Relaxed crystal structures

Rb2GeBr4 (I4/mmm), relaxed in r2SCAN:
{"group": "I4/mmm", "cell": {"a": 5.46, "c": 17.266}, "sites": [["Br", "4c", 0, 0.5, 0], ["Br", "4e", 0, 0, 0.1626], ["Ge", "2a", 0, 0, 0], ["Rb", "4e", 0, 0, 0.3602]]}

Cs2GeBr4 (I4/mmm), relaxed in r2SCAN:
{"group": "I4/mmm", "cell": {"a": 5.52, "c": 18.022}, "sites": [["Br", "4c", 0, 0.5, 0], ["Br", "4e", 0, 0, 0.1566], ["Ge", "2a", 0, 0, 0], ["Cs", "4e", 0, 0, 0.3584]]}

Rb2GeCl4 (I4/mmm), relaxed in r2SCAN:
{"group": "I4/mmm", "cell": {"a": 5.205, "c": 16.441}, "sites": [["Cl", "4c", 0, 0.5, 0], ["Cl", "4e", 0, 0, 0.1617], ["Ge", "2a", 0, 0, 0], ["Rb", "4e", 0, 0, 0.3595]]}

Cs2GeBr2Cl2 (I4/mmm), relaxed in r2SCAN:
{"group": "I4/mmm", "cell": {"a": 5.501, "c": 17.271}, "sites": [["Br", "4c", 0, 0.5, 0], ["Cl", "4e", 0, 0, 0.1546], ["Ge", "2a", 0, 0, 0], ["Cs", "4e", 0, 0, 0.3543]]}

Cs2K2Au2O (I4/mmm), relaxed in r2SCAN:
{"group": "I4/mmm", "cell": {"a": 5.299, "c": 17.844}, "sites": [["K", "4c", 0, 0.5, 0], ["Cs", "4e", 0, 0, 0.1557], ["O", "2a", 0, 0, 0], ["Au", "4e", 0, 0, 0.3685]]}

Cs2Rb2OCl2 (I4/mmm), relaxed in r2SCAN:
{"group": "I4/mmm", "cell": {"a": 5.43, "c": 17.348}, "sites": [["Rb", "4c", 0, 0.5, 0], ["Cs", "4e", 0, 0, 0.1578], ["O", "2a", 0, 0, 0], ["Cl", "4e", 0, 0, 0.3692]]}
